Relaxed structures from a DFT study of these cases:
- a 2-atom Co cluster on monolayer MoSe2
- a single Co adatom on monolayer MoSe2
- a 3-atom Co cluster on monolayer MoSe2
- a 4-atom Co cluster on monolayer MoSe2
- a 5-atom Co cluster on monolayer MoSe2
- a 6-atom Co cluster on monolayer MoSe2

They can include metastable forms and reference structures, such as a clean host or a free molecule. Learned potentials proposed many of the starting structures, and made any amorphous part.

A clean slab (16 Mo and 32 Se atoms), relaxed in r2SCAN+rVV10:
48
Lattice="13.2152 0 0 6.6076 11.4447 0 0 0 21.8" pbc="T T F"
Se 1.652 0.954 2
Se 4.956 0.954 2
Se 8.259 0.954 2
Se 11.563 0.954 2
Se 3.304 3.815 2
Se 6.608 3.815 2
Se 9.911 3.815 2
Se 13.215 3.815 2
Se 4.956 6.676 2
Se 8.259 6.676 2
Se 11.563 6.676 2
Se 14.867 6.676 2
Se 6.608 9.537 2
Se 9.911 9.537 2
Se 13.215 9.537 2
Se 16.519 9.537 2
Mo 0 0 3.657
Mo 3.304 0 3.657
Mo 6.608 0 3.657
Mo 9.911 0 3.657
Mo 1.652 2.861 3.657
Mo 4.956 2.861 3.657
Mo 8.259 2.861 3.657
Mo 11.563 2.861 3.657
Mo 3.304 5.722 3.657
Mo 6.608 5.722 3.657
Mo 9.911 5.722 3.657
Mo 13.215 5.722 3.657
Mo 4.956 8.584 3.657
Mo 8.259 8.584 3.657
Mo 11.563 8.584 3.657
Mo 14.867 8.584 3.657
Se 1.652 0.954 5.314
Se 4.956 0.954 5.314
Se 8.259 0.954 5.314
Se 11.563 0.954 5.314
Se 3.304 3.815 5.314
Se 6.608 3.815 5.314
Se 9.911 3.815 5.314
Se 13.215 3.815 5.314
Se 4.956 6.676 5.314
Se 8.259 6.676 5.314
Se 11.563 6.676 5.314
Se 14.867 6.676 5.314
Se 6.608 9.537 5.314
Se 9.911 9.537 5.314
Se 13.215 9.537 5.314
Se 16.519 9.537 5.314

A slab (1 Co, 16 Mo and 32 Se atoms, net moment 1 μB), relaxed in r2SCAN+rVV10:
49
Lattice="13.2152 0 0 6.6076 11.4447 0 0 0 21.8" pbc="T T F"
Se 1.667 0.938 2.038
Se 4.941 0.94 2.035
Se 8.254 0.953 1.984
Se 11.569 0.952 1.983
Se 3.304 3.807 1.997
Se 6.603 3.809 1.986
Se 9.912 3.818 1.984
Se 13.221 3.809 1.985
Se 4.951 6.673 1.986
Se 8.261 6.687 1.984
Se 11.562 6.687 1.984
Se 14.871 6.674 1.986
Se 6.604 9.534 1.992
Se 13.216 9.536 1.993
Se 16.518 9.532 1.983
Se 9.91 9.572 2.052
Mo 8.26 2.862 3.642
Mo 11.564 2.861 3.641
Mo 3.304 5.717 3.649
Mo 6.609 5.723 3.636
Mo 9.912 5.729 3.641
Mo 13.213 5.722 3.636
Mo 14.87 8.582 3.648
Mo 18.166 8.581 3.647
Mo 16.519 11.444 3.636
Mo 3.309 0.029 3.71
Mo 4.956 2.873 3.661
Mo 14.87 2.874 3.659
Mo 8.228 8.582 3.658
Mo 11.592 8.581 3.658
Mo 13.233 11.43 3.659
Mo 19.803 11.425 3.657
Se 8.282 0.956 5.301
Se 11.541 0.955 5.3
Se 3.304 3.819 5.32
Se 6.621 3.832 5.3
Se 9.912 3.818 5.296
Se 13.204 3.831 5.3
Se 4.956 6.671 5.299
Se 8.25 6.662 5.301
Se 11.572 6.662 5.301
Se 14.866 6.672 5.298
Se 6.59 9.528 5.319
Se 13.23 9.53 5.319
Se 16.518 9.538 5.3
Se 1.53 1.006 5.401
Se 5.083 1.014 5.409
Se 9.908 9.426 5.386
Co 3.317 0.049 6.306

A clean slab (16 Mo and 32 Se atoms), relaxed in PBEsol:
48
Lattice="13.0708 0 0 6.5354 11.3196 0 0 0 21.5617" pbc="T T F"
Se 1.634 0.943 1.954
Se 4.902 0.943 1.954
Se 8.169 0.943 1.954
Se 11.437 0.943 1.954
Se 3.268 3.773 1.954
Se 6.535 3.773 1.954
Se 9.803 3.773 1.954
Se 13.071 3.773 1.954
Se 4.902 6.603 1.954
Se 8.169 6.603 1.954
Se 11.437 6.603 1.954
Se 14.705 6.603 1.954
Se 6.535 9.433 1.954
Se 9.803 9.433 1.954
Se 13.071 9.433 1.954
Se 16.338 9.433 1.954
Mo 0 0 3.617
Mo 3.268 0 3.617
Mo 6.535 0 3.617
Mo 9.803 0 3.617
Mo 1.634 2.83 3.617
Mo 4.902 2.83 3.617
Mo 8.169 2.83 3.617
Mo 11.437 2.83 3.617
Mo 3.268 5.66 3.617
Mo 6.535 5.66 3.617
Mo 9.803 5.66 3.617
Mo 13.071 5.66 3.617
Mo 4.902 8.49 3.617
Mo 8.169 8.49 3.617
Mo 11.437 8.49 3.617
Mo 14.705 8.49 3.617
Se 1.634 0.943 5.28
Se 4.902 0.943 5.28
Se 8.169 0.943 5.28
Se 11.437 0.943 5.28
Se 3.268 3.773 5.28
Se 6.535 3.773 5.28
Se 9.803 3.773 5.28
Se 13.071 3.773 5.28
Se 4.902 6.603 5.28
Se 8.169 6.603 5.28
Se 11.437 6.603 5.28
Se 14.705 6.603 5.28
Se 6.535 9.433 5.28
Se 9.803 9.433 5.28
Se 13.071 9.433 5.28
Se 16.338 9.433 5.28

A slab (1 Co, 16 Mo and 32 Se atoms, net moment 1 μB), relaxed in PBEsol:
49
Lattice="13.0708 0 0 6.5354 11.3196 0 0 0 21.5617" pbc="T T F"
Se 8.164 0.944 1.938
Se 11.443 0.944 1.938
Se 3.267 3.763 1.949
Se 6.532 3.769 1.939
Se 9.804 3.779 1.941
Se 13.075 3.769 1.939
Se 4.896 6.601 1.94
Se 8.172 6.616 1.94
Se 11.435 6.616 1.94
Se 14.709 6.601 1.941
Se 6.531 9.429 1.944
Se 13.073 9.43 1.944
Se 16.338 9.428 1.937
Se 1.653 0.926 1.989
Se 4.884 0.928 1.986
Se 9.802 9.47 2.003
Mo 4.902 2.841 3.618
Mo 8.169 2.832 3.602
Mo 11.438 2.831 3.603
Mo 14.706 2.841 3.618
Mo 3.268 5.653 3.609
Mo 6.537 5.661 3.597
Mo 9.803 5.668 3.604
Mo 13.069 5.66 3.597
Mo 8.14 8.494 3.618
Mo 11.464 8.493 3.618
Mo 14.707 8.489 3.608
Mo 17.968 8.488 3.608
Mo 13.086 11.303 3.616
Mo 16.339 11.318 3.595
Mo 19.59 11.299 3.616
Mo 3.271 0.022 3.669
Se 8.19 0.945 5.266
Se 11.417 0.944 5.266
Se 3.268 3.773 5.285
Se 6.547 3.789 5.267
Se 9.804 3.777 5.264
Se 13.061 3.788 5.268
Se 4.901 6.598 5.265
Se 8.159 6.592 5.268
Se 11.447 6.592 5.268
Se 14.704 6.598 5.265
Se 6.519 9.427 5.287
Se 13.084 9.428 5.286
Se 16.338 9.435 5.266
Se 1.511 0.995 5.362
Se 5.025 0.998 5.361
Se 9.801 9.314 5.366
Co 3.273 0.032 6.253

A clean slab (16 Mo and 32 Se atoms), relaxed in rev-vdW-DF2:
48
Lattice="13.2148 0 0 6.6074 11.4444 0 0 0 21.7994" pbc="T T F"
Se 1.652 0.954 1.985
Se 4.956 0.954 1.985
Se 8.259 0.954 1.985
Se 11.563 0.954 1.985
Se 3.304 3.815 1.985
Se 6.607 3.815 1.985
Se 9.911 3.815 1.985
Se 13.215 3.815 1.985
Se 4.956 6.676 1.985
Se 8.259 6.676 1.985
Se 11.563 6.676 1.985
Se 14.867 6.676 1.985
Se 6.607 9.537 1.985
Se 9.911 9.537 1.985
Se 13.215 9.537 1.985
Se 16.518 9.537 1.985
Mo 0 0 3.657
Mo 3.304 0 3.657
Mo 6.607 0 3.657
Mo 9.911 0 3.657
Mo 1.652 2.861 3.657
Mo 4.956 2.861 3.657
Mo 8.259 2.861 3.657
Mo 11.563 2.861 3.657
Mo 3.304 5.722 3.657
Mo 6.607 5.722 3.657
Mo 9.911 5.722 3.657
Mo 13.215 5.722 3.657
Mo 4.956 8.583 3.657
Mo 8.259 8.583 3.657
Mo 11.563 8.583 3.657
Mo 14.867 8.583 3.657
Se 1.652 0.954 5.329
Se 4.956 0.954 5.329
Se 8.259 0.954 5.329
Se 11.563 0.954 5.329
Se 3.304 3.815 5.329
Se 6.607 3.815 5.329
Se 9.911 3.815 5.329
Se 13.215 3.815 5.329
Se 4.956 6.676 5.329
Se 8.259 6.676 5.329
Se 11.563 6.676 5.329
Se 14.867 6.676 5.329
Se 6.607 9.537 5.329
Se 9.911 9.537 5.329
Se 13.215 9.537 5.329
Se 16.518 9.537 5.329

A slab (1 Co, 16 Mo and 32 Se atoms, net moment 1 μB), relaxed in rev-vdW-DF2:
49
Lattice="13.2148 0 0 6.6074 11.4444 0 0 0 21.7994" pbc="T T F"
Se 1.669 0.937 2.022
Se 4.939 0.939 2.019
Se 8.254 0.954 1.968
Se 11.569 0.953 1.968
Se 3.304 3.805 1.98
Se 6.604 3.81 1.969
Se 9.912 3.82 1.971
Se 13.219 3.81 1.969
Se 4.95 6.672 1.97
Se 8.261 6.689 1.97
Se 11.561 6.689 1.97
Se 14.871 6.673 1.971
Se 6.603 9.533 1.973
Se 13.217 9.534 1.975
Se 16.518 9.532 1.967
Se 9.91 9.573 2.034
Mo 8.259 2.863 3.642
Mo 11.564 2.862 3.642
Mo 3.304 5.715 3.649
Mo 6.609 5.723 3.636
Mo 9.911 5.731 3.642
Mo 13.213 5.722 3.637
Mo 14.87 8.582 3.647
Mo 18.166 8.581 3.646
Mo 16.519 11.443 3.635
Mo 3.307 0.024 3.71
Mo 4.956 2.873 3.659
Mo 14.867 2.873 3.659
Mo 8.228 8.586 3.658
Mo 11.592 8.586 3.658
Mo 13.232 11.427 3.657
Mo 19.805 11.423 3.656
Se 8.282 0.956 5.315
Se 11.542 0.955 5.315
Se 3.304 3.815 5.335
Se 6.62 3.832 5.317
Se 9.912 3.819 5.312
Se 13.203 3.831 5.317
Se 4.955 6.671 5.314
Se 8.249 6.664 5.316
Se 11.573 6.664 5.317
Se 14.867 6.672 5.314
Se 6.589 9.529 5.335
Se 13.231 9.531 5.336
Se 16.518 9.538 5.315
Se 1.529 1.006 5.414
Se 5.08 1.01 5.414
Se 9.909 9.42 5.413
Co 3.31 0.037 6.322

A slab (2 Co, 16 Mo and 32 Se atoms, net moment 4 μB), relaxed in r2SCAN+rVV10:
50
Lattice="13.2152 0 0 6.6076 11.4447 0 0 0 21.8" pbc="T T F"
Se 8.288 0.94 2.047
Se 1.645 0.952 1.988
Se 4.961 0.953 1.987
Se 3.304 3.815 1.991
Se 6.613 3.81 1.988
Se 9.912 3.817 1.99
Se 13.21 3.81 1.988
Se 4.954 6.683 1.987
Se 8.262 6.678 1.984
Se 11.561 6.677 1.983
Se 14.869 6.682 1.988
Se 6.61 9.536 1.99
Se 9.911 9.534 1.983
Se 13.214 9.536 1.988
Se 16.52 9.569 2.048
Se 11.535 0.937 2.05
Mo 4.958 2.86 3.646
Mo 14.864 2.859 3.645
Mo 6.609 5.724 3.638
Mo 9.91 5.726 3.645
Mo 13.212 5.723 3.638
Mo 16.519 5.725 3.646
Mo 8.262 8.581 3.646
Mo 11.56 8.582 3.645
Mo 9.911 11.441 3.639
Mo 9.909 -0.001 3.745
Mo 8.272 2.882 3.655
Mo 11.55 2.88 3.656
Mo 4.98 8.583 3.654
Mo 14.843 8.584 3.655
Mo 6.618 11.423 3.655
Mo 13.204 11.424 3.653
Se 1.668 0.952 5.301
Se 4.941 0.952 5.3
Se 3.304 3.815 5.299
Se 6.601 3.831 5.302
Se 9.911 3.833 5.321
Se 13.222 3.829 5.301
Se 4.966 6.662 5.302
Se 8.26 6.676 5.3
Se 11.562 6.677 5.298
Se 14.858 6.663 5.3
Se 6.622 9.528 5.321
Se 9.912 9.536 5.299
Se 13.2 9.53 5.319
Se 8.171 1.005 5.373
Se 11.655 1.007 5.382
Se 16.519 9.433 5.376
Co 9.915 0.001 6.53
Co 16.468 11.442 8.719

A slab (2 Co, 16 Mo and 32 Se atoms, net moment 2 μB), relaxed in r2SCAN+rVV10:
50
Lattice="13.2152 0 0 6.6076 11.4447 0 0 0 21.8" pbc="T T F"
Se 1.648 0.956 1.949
Se 4.96 0.96 1.94
Se 3.3 3.786 1.925
Se 9.908 9.529 1.94
Se 6.632 9.554 1.927
Se 13.148 9.575 1.882
Se 11.549 0.939 1.978
Se 8.276 0.953 1.971
Se 6.604 3.836 1.965
Se 9.904 3.819 1.96
Se 13.221 3.835 1.979
Se 8.239 6.67 1.966
Se 11.574 6.662 1.973
Se 4.916 6.698 2.118
Se 14.876 6.692 2.134
Se 16.511 9.523 2.13
Mo 6.604 0.017 3.609
Mo 1.667 2.842 3.625
Mo 4.946 2.849 3.61
Mo 8.249 2.862 3.621
Mo 11.563 2.861 3.611
Mo 9.905 5.731 3.621
Mo 8.267 8.598 3.611
Mo 11.547 8.578 3.611
Mo 6.631 11.441 3.625
Mo 9.916 11.442 3.595
Mo 9.904 0.052 3.678
Mo 3.309 5.509 3.744
Mo 6.628 5.71 3.653
Mo 13.167 5.703 3.68
Mo 5.142 8.686 3.743
Mo 14.658 8.707 3.685
Co 16.388 7.7 4.536
Se 1.672 0.942 5.272
Se 4.947 0.958 5.256
Se 8.23 0.984 5.295
Se 11.599 0.997 5.284
Se 6.607 3.795 5.282
Se 9.907 3.818 5.267
Se 13.195 3.76 5.285
Se 8.277 6.686 5.282
Se 11.523 6.686 5.296
Se 9.903 9.543 5.258
Se 3.321 3.652 5.36
Se 5.054 6.622 5.431
Se 6.756 9.604 5.36
Se 13.027 9.646 5.387
Se 14.769 6.376 5.586
Se 16.726 9.768 5.578
Co 14.86 8.584 6.283

A slab (2 Co, 16 Mo and 32 Se atoms, net moment 4 μB), relaxed in r2SCAN+rVV10:
50
Lattice="13.2152 0 0 6.6076 11.4447 0 0 0 21.8" pbc="T T F"
Se 1.651 0.955 1.989
Se 4.956 0.952 1.981
Se 8.26 0.956 1.989
Se 11.563 0.991 2.048
Se 3.294 3.812 1.987
Se 6.618 3.812 1.987
Se 4.956 6.676 1.987
Se 8.268 6.669 1.987
Se 11.563 6.675 1.989
Se 14.859 6.669 1.986
Se 6.606 9.547 1.986
Se 9.913 9.539 1.981
Se 13.213 9.539 1.981
Se 16.521 9.547 1.986
Se 9.945 3.796 2.051
Se 13.182 3.796 2.05
Mo 3.305 -0.001 3.643
Mo 6.606 -0.001 3.643
Mo 4.956 2.86 3.636
Mo 6.61 5.721 3.644
Mo 16.516 5.721 3.643
Mo 8.261 8.584 3.635
Mo 11.563 8.586 3.643
Mo 14.866 8.584 3.635
Mo 18.171 8.586 3.643
Mo 0.024 0.002 3.656
Mo 9.887 0.002 3.655
Mo 1.662 2.841 3.658
Mo 8.25 2.841 3.658
Mo 9.925 5.742 3.657
Mo 13.201 5.742 3.656
Mo 11.564 2.859 3.753
Se 1.668 0.944 5.323
Se 8.243 0.944 5.323
Se 4.956 0.953 5.296
Se 3.321 3.814 5.301
Se 6.59 3.814 5.301
Se 4.955 6.677 5.297
Se 8.252 6.691 5.3
Se 11.563 6.696 5.322
Se 14.874 6.691 5.3
Se 6.617 9.523 5.3
Se 9.912 9.538 5.296
Se 13.215 9.538 5.296
Se 16.509 9.523 5.299
Se 11.563 0.842 5.381
Se 9.816 3.87 5.388
Se 13.312 3.87 5.387
Co 11.566 2.858 6.505
Co 11.601 2.719 8.685

A slab (2 Co, 16 Mo and 32 Se atoms, net moment 2 μB), relaxed in r2SCAN+rVV10:
50
Lattice="13.2152 0 0 6.6076 11.4447 0 0 0 21.8" pbc="T T F"
Se 8.187 0.999 1.934
Se 11.653 1.003 1.892
Se 3.308 3.796 1.932
Se 6.586 3.835 1.911
Se 13.249 3.837 1.879
Se 9.906 3.873 1.882
Se 8.241 6.742 1.937
Se 11.58 6.747 1.927
Se 14.898 6.67 1.943
Se 1.642 0.915 1.974
Se 4.951 0.931 1.962
Se 4.926 6.687 1.975
Se 9.923 9.546 1.991
Se 6.518 9.532 2.111
Se 13.322 9.547 2.125
Se 16.514 9.582 2.306
Mo 11.585 2.938 3.528
Mo 3.303 0.015 3.643
Mo 9.947 0.384 3.622
Mo 4.948 2.848 3.596
Mo 1.652 2.851 3.585
Mo 8.258 2.922 3.555
Mo 3.298 5.663 3.631
Mo 6.608 5.718 3.586
Mo 13.214 5.706 3.563
Mo 9.915 5.765 3.559
Mo 8.263 8.597 3.647
Mo 11.581 8.593 3.647
Mo 6.543 0.096 3.729
Mo 13.231 0.067 3.714
Mo 14.867 8.34 3.819
Mo 4.971 8.406 3.817
Co 15.261 10.463 4.823
Co 17.764 10.462 5.145
Se 6.617 3.826 5.229
Se 13.211 3.832 5.216
Se 9.92 3.88 5.195
Se 8.275 6.662 5.25
Se 11.562 6.66 5.245
Se 1.685 0.997 5.312
Se 4.891 1.009 5.335
Se 3.3 3.759 5.262
Se 4.997 6.469 5.348
Se 9.925 9.542 5.296
Se 8.164 1.171 5.425
Se 11.656 1.235 5.393
Se 14.807 6.42 5.351
Se 6.691 9.527 5.429
Se 13.158 9.551 5.425
Se 16.436 8.836 5.902

A slab (2 Co, 16 Mo and 32 Se atoms, net moment 2 μB), relaxed in PBEsol:
50
Lattice="13.0708 0 0 6.5354 11.3196 0 0 0 21.5617" pbc="T T F"
Se 12.995 9.477 1.826
Se 1.623 0.95 1.903
Se 8.191 0.928 1.919
Se 11.422 0.919 1.929
Se 4.897 0.956 1.888
Se 3.259 3.764 1.892
Se 6.529 3.788 1.908
Se 9.797 3.777 1.899
Se 13.085 3.799 1.929
Se 8.154 6.601 1.908
Se 11.461 6.592 1.919
Se 6.539 9.445 1.892
Se 9.79 9.43 1.888
Se 4.852 6.631 2.09
Se 14.73 6.63 2.099
Se 16.328 9.397 2.099
Mo 3.267 0.001 3.551
Mo 6.527 0.019 3.559
Mo 9.798 0.041 3.641
Mo 1.647 2.815 3.588
Mo 4.89 2.821 3.567
Mo 8.161 2.824 3.567
Mo 11.436 2.831 3.558
Mo 6.568 5.641 3.601
Mo 13.033 5.644 3.642
Mo 9.804 5.67 3.567
Mo 8.171 8.504 3.567
Mo 11.416 8.488 3.559
Mo 14.477 8.622 3.638
Mo 6.555 11.316 3.588
Mo 3.274 5.46 3.729
Mo 5.077 8.584 3.729
Co 16.222 7.613 4.672
Se 1.652 0.933 5.24
Se 4.89 0.95 5.218
Se 11.473 0.997 5.247
Se 6.543 3.744 5.239
Se 13.042 3.715 5.247
Se 9.798 3.776 5.218
Se 8.198 6.611 5.239
Se 9.792 9.44 5.218
Se 8.135 0.968 5.256
Se 3.286 3.606 5.335
Se 11.398 6.62 5.256
Se 6.69 9.501 5.335
Se 12.869 9.549 5.34
Se 5.044 6.521 5.394
Se 14.587 6.254 5.597
Se 16.582 9.709 5.597
Co 14.707 8.488 6.086

A slab (2 Co, 16 Mo and 32 Se atoms, net moment 2 μB), relaxed in rev-vdW-DF2:
50
Lattice="13.2148 0 0 6.6074 11.4444 0 0 0 21.7994" pbc="T T F"
Se 13.133 9.584 1.847
Se 1.642 0.959 1.932
Se 4.952 0.967 1.917
Se 3.296 3.803 1.92
Se 6.603 3.834 1.942
Se 9.906 3.818 1.932
Se 8.24 6.671 1.942
Se 6.614 9.549 1.92
Se 9.898 9.533 1.918
Se 8.281 0.941 1.951
Se 11.548 0.932 1.961
Se 13.226 3.839 1.962
Se 11.585 6.663 1.951
Se 4.911 6.702 2.119
Se 14.884 6.7 2.126
Se 16.506 9.509 2.126
Mo 3.304 0 3.59
Mo 6.599 0.018 3.598
Mo 1.666 2.844 3.627
Mo 4.945 2.852 3.606
Mo 8.25 2.857 3.61
Mo 11.562 2.862 3.601
Mo 6.637 5.705 3.648
Mo 9.91 5.732 3.609
Mo 8.262 8.597 3.606
Mo 11.543 8.581 3.598
Mo 6.629 11.44 3.627
Mo 9.907 0.042 3.684
Mo 13.176 5.705 3.685
Mo 14.629 8.721 3.668
Mo 3.308 5.52 3.765
Mo 5.133 8.68 3.765
Co 16.39 7.704 4.663
Se 1.672 0.942 5.288
Se 4.945 0.96 5.265
Se 8.226 0.98 5.305
Se 11.601 1.007 5.296
Se 6.614 3.786 5.291
Se 9.905 3.819 5.27
Se 13.187 3.754 5.297
Se 8.288 6.685 5.291
Se 11.524 6.691 5.305
Se 9.901 9.543 5.265
Se 3.325 3.649 5.381
Se 5.087 6.6 5.449
Se 6.761 9.602 5.381
Se 13.016 9.652 5.389
Se 14.756 6.319 5.652
Se 16.772 9.811 5.651
Co 14.881 8.575 6.143

A slab (2 Co, 16 Mo and 32 Se atoms, net moment 4 μB), relaxed in PBEsol:
50
Lattice="13.0708 0 0 6.5354 11.3196 0 0 0 21.5617" pbc="T T F"
Se 1.632 0.945 1.944
Se 4.902 0.941 1.937
Se 8.17 0.945 1.944
Se 3.258 3.771 1.942
Se 6.545 3.771 1.942
Se 4.902 6.603 1.944
Se 8.175 6.597 1.941
Se 11.437 6.603 1.942
Se 14.699 6.597 1.941
Se 6.533 9.442 1.942
Se 9.805 9.434 1.937
Se 13.068 9.434 1.937
Se 16.341 9.441 1.941
Se 11.437 0.976 1.996
Se 9.832 3.756 1.997
Se 13.042 3.756 1.997
Mo 0.019 0.003 3.616
Mo 3.268 0 3.604
Mo 6.534 0 3.605
Mo 9.784 0.003 3.616
Mo 1.641 2.811 3.618
Mo 4.902 2.828 3.597
Mo 8.162 2.811 3.618
Mo 6.539 5.658 3.605
Mo 9.816 5.677 3.615
Mo 13.058 5.677 3.615
Mo 16.335 5.658 3.605
Mo 8.171 8.491 3.597
Mo 11.437 8.491 3.605
Mo 14.703 8.491 3.597
Mo 17.972 8.493 3.605
Mo 11.437 2.828 3.696
Se 1.647 0.935 5.288
Se 4.901 0.944 5.265
Se 8.156 0.935 5.288
Se 3.284 3.772 5.268
Se 6.519 3.771 5.268
Se 9.719 3.825 5.348
Se 13.155 3.825 5.349
Se 4.901 6.603 5.266
Se 8.164 6.618 5.267
Se 11.437 6.617 5.288
Se 14.71 6.617 5.267
Se 6.545 9.42 5.268
Se 9.803 9.433 5.265
Se 13.071 9.433 5.265
Se 16.329 9.42 5.267
Se 11.436 0.842 5.352
Co 11.437 2.829 6.462
Co 11.444 2.822 8.504

A slab (2 Co, 16 Mo and 32 Se atoms, net moment 4 μB), relaxed in rev-vdW-DF2:
50
Lattice="13.2148 0 0 6.6074 11.4444 0 0 0 21.7994" pbc="T T F"
Se 1.652 0.953 1.973
Se 4.956 0.952 1.969
Se 8.26 0.953 1.973
Se 11.563 0.984 2.025
Se 3.297 3.813 1.973
Se 6.615 3.813 1.973
Se 9.937 3.8 2.025
Se 13.189 3.8 2.025
Se 4.956 6.676 1.976
Se 8.265 6.67 1.973
Se 11.563 6.676 1.974
Se 14.861 6.67 1.973
Se 6.605 9.544 1.973
Se 9.913 9.537 1.969
Se 13.213 9.537 1.969
Se 16.521 9.544 1.973
Mo 3.305 -0.001 3.645
Mo 6.607 -0.001 3.645
Mo 4.955 2.86 3.639
Mo 6.611 5.72 3.646
Mo 16.515 5.72 3.646
Mo 8.261 8.584 3.639
Mo 11.563 8.584 3.645
Mo 14.865 8.584 3.639
Mo 18.17 8.587 3.646
Mo 0.021 0.003 3.655
Mo 9.891 0.003 3.655
Mo 1.66 2.842 3.654
Mo 8.251 2.842 3.654
Mo 11.563 2.861 3.731
Mo 9.923 5.739 3.656
Mo 13.203 5.738 3.656
Se 1.665 0.946 5.336
Se 8.246 0.946 5.337
Se 4.955 0.953 5.314
Se 3.318 3.812 5.318
Se 6.593 3.812 5.318
Se 4.956 6.676 5.316
Se 8.254 6.689 5.318
Se 11.563 6.691 5.337
Se 14.872 6.689 5.319
Se 6.616 9.526 5.318
Se 9.912 9.537 5.315
Se 13.214 9.537 5.315
Se 16.51 9.526 5.318
Se 11.563 0.862 5.394
Se 9.827 3.862 5.394
Se 13.298 3.861 5.394
Co 11.562 2.865 6.546
Co 11.551 2.914 8.611

A slab (3 Co, 16 Mo and 32 Se atoms, net moment 5 μB), relaxed in r2SCAN+rVV10:
51
Lattice="13.2152 0 0 6.6076 11.4447 0 0 0 21.8" pbc="T T F"
Se 3.31 3.768 1.945
Se 14.835 6.702 1.948
Se 1.652 0.935 1.971
Se 11.548 0.943 1.997
Se 4.982 0.966 2.007
Se 8.271 0.967 2.033
Se 6.619 3.846 2.05
Se 9.896 3.802 1.998
Se 13.196 3.802 1.964
Se 4.965 6.673 2.02
Se 8.248 6.675 2.019
Se 11.546 6.684 1.969
Se 6.614 9.526 2.015
Se 9.926 9.541 1.983
Se 16.536 9.538 2.034
Se 13.237 9.553 2.009
Mo 3.313 0.004 3.64
Mo 13.211 0.018 3.643
Mo 1.645 2.849 3.614
Mo 11.558 2.856 3.647
Mo 9.922 5.704 3.639
Mo 13.2 5.721 3.611
Mo 16.441 5.666 3.575
Mo 11.573 8.586 3.643
Mo 6.618 0.008 3.678
Mo 9.921 0.003 3.687
Mo 4.94 2.873 3.667
Mo 8.277 2.875 3.69
Mo 6.617 5.749 3.697
Mo 4.961 8.59 3.677
Mo 8.288 8.591 3.659
Mo 14.875 8.575 3.669
Se 1.657 0.968 5.288
Se 4.949 0.959 5.315
Se 8.267 0.96 5.341
Se 11.579 0.966 5.323
Se 3.259 3.8 5.288
Se 9.935 3.823 5.327
Se 13.219 3.816 5.274
Se 4.749 6.581 5.306
Se 14.834 6.643 5.278
Se 11.578 6.669 5.288
Se 13.217 9.529 5.316
Se 6.682 9.585 5.33
Se 9.948 9.558 5.304
Se 6.602 3.819 5.396
Se 8.361 6.724 5.374
Se 16.523 9.535 5.387
Co 6.521 6.005 6.485
Co 5.208 8.353 6.569
Co 6.29 7.372 8.296

A slab (3 Co, 16 Mo and 32 Se atoms, net moment 5 μB), relaxed in r2SCAN+rVV10:
51
Lattice="13.2152 0 0 6.6076 11.4447 0 0 0 21.8" pbc="T T F"
Se 1.646 0.976 2.033
Se 4.958 0.96 1.979
Se 8.257 0.96 1.979
Se 11.569 0.976 2.034
Se 3.288 3.8 2.032
Se 6.607 3.806 2.001
Se 9.927 3.8 2.032
Se 13.215 3.79 2.049
Se 4.956 6.667 1.99
Se 8.259 6.667 1.99
Se 11.548 6.675 1.965
Se 14.882 6.675 1.965
Se 9.905 9.542 1.966
Se 13.215 9.543 1.966
Se 16.526 9.542 1.966
Se 6.608 9.55 1.981
Mo 6.608 0.001 3.637
Mo 13.215 5.769 3.627
Mo 4.956 8.587 3.634
Mo 8.259 8.587 3.634
Mo 11.56 8.585 3.62
Mo 14.87 8.585 3.62
Mo 9.937 11.437 3.635
Mo 16.493 11.437 3.635
Mo 4.961 2.837 3.659
Mo 8.254 2.837 3.659
Mo 1.658 2.858 3.705
Mo 11.557 2.858 3.705
Mo 6.608 5.718 3.651
Mo 9.921 5.737 3.655
Mo 16.509 5.737 3.655
Mo 6.608 11.431 3.667
Se 4.966 0.935 5.312
Se 8.249 0.935 5.312
Se 6.608 3.807 5.308
Se 4.959 6.691 5.299
Se 8.256 6.691 5.299
Se 11.563 6.709 5.298
Se 14.868 6.709 5.298
Se 6.608 9.507 5.307
Se 9.924 9.525 5.288
Se 13.215 9.533 5.276
Se 16.506 9.525 5.288
Se 1.673 0.846 5.397
Se 11.542 0.846 5.397
Se 9.85 3.85 5.366
Se 3.365 3.85 5.366
Se 13.215 3.967 5.394
Co 11.624 2.836 6.496
Co 14.807 2.836 6.497
Co 13.215 1.47 7.532

A slab (3 Co, 16 Mo and 32 Se atoms, net moment 5 μB), relaxed in r2SCAN+rVV10:
51
Lattice="13.2152 0 0 6.6076 11.4447 0 0 0 21.8" pbc="T T F"
Se 1.646 0.946 1.996
Se 11.574 0.946 1.998
Se 4.945 0.959 1.988
Se 8.254 0.995 2.032
Se 3.317 3.811 1.997
Se 6.637 3.801 2.048
Se 9.875 3.798 2.029
Se 13.22 3.818 1.975
Se 4.968 6.667 2.001
Se 8.247 6.681 1.986
Se 11.562 6.673 1.974
Se 14.872 6.673 1.986
Se 6.609 9.548 1.998
Se 9.905 9.543 1.987
Se 13.217 9.54 1.972
Se 16.519 9.534 1.978
Mo 1.651 2.859 3.643
Mo 11.579 2.855 3.629
Mo 13.214 5.721 3.639
Mo 9.894 5.751 3.633
Mo 11.565 8.583 3.629
Mo 14.867 8.585 3.639
Mo 18.171 8.587 3.646
Mo 13.183 11.44 3.635
Mo 16.529 11.434 3.637
Mo 3.302 0.002 3.653
Mo 4.955 2.837 3.664
Mo 8.255 2.865 3.736
Mo 3.306 5.721 3.651
Mo 6.629 5.736 3.67
Mo 8.258 8.584 3.651
Mo 6.615 11.442 3.673
Se 4.952 0.94 5.324
Se 1.662 0.959 5.314
Se 11.537 0.97 5.32
Se 3.294 3.811 5.305
Se 13.224 3.816 5.295
Se 4.951 6.688 5.307
Se 8.272 6.69 5.326
Se 11.564 6.69 5.288
Se 14.863 6.679 5.297
Se 6.611 9.528 5.313
Se 9.916 9.534 5.298
Se 13.205 9.527 5.291
Se 16.52 9.528 5.299
Se 8.254 0.824 5.387
Se 6.528 3.864 5.42
Se 10.016 3.876 5.378
Co 8.268 2.832 6.404
Co 10.275 1.854 7.226
Co 8.568 2.719 8.581
